Relaxed surfaces of Sc2NS (R-3m)

Miller indices refer to the conventional cell with roughly a = 3.4 Å, c = 17.4 Å. A slab's termination, or an adsorbate's site, needn't be the most stable one. Unless it was free, the lattice is the bulk crystal's, which may come from another functional.

A (10-14) slab (6 N, 6 S and 12 Sc atoms), relaxed in r2SCAN:
24
Lattice="3.3738 0 0 0 6.9949 0 0 0 27.3321" pbc="T T F"
S 1.687 1.817 7.315
Sc 0 3.857 7.625
N 1.687 5.311 7.718
Sc 0 6.871 7.822
Sc 1.687 5.481 9.935
N 0 0.011 10.012
S 0 3.483 10.045
Sc 1.687 1.519 10.091
Sc 0 0.125 12.271
N 1.687 1.641 12.453
S 1.687 5.134 12.477
Sc 0 3.154 12.607
Sc 1.687 1.728 14.726
N 0 3.241 14.879
S 0 6.743 14.855
Sc 1.687 4.757 15.061
Sc 0 3.363 17.241
S 1.687 1.399 17.287
N 1.687 4.87 17.321
Sc 0 6.395 17.397
Sc 1.687 5.006 19.51
N 0 6.566 19.614
Sc 1.687 1.025 19.707
S 0 3.065 20.017
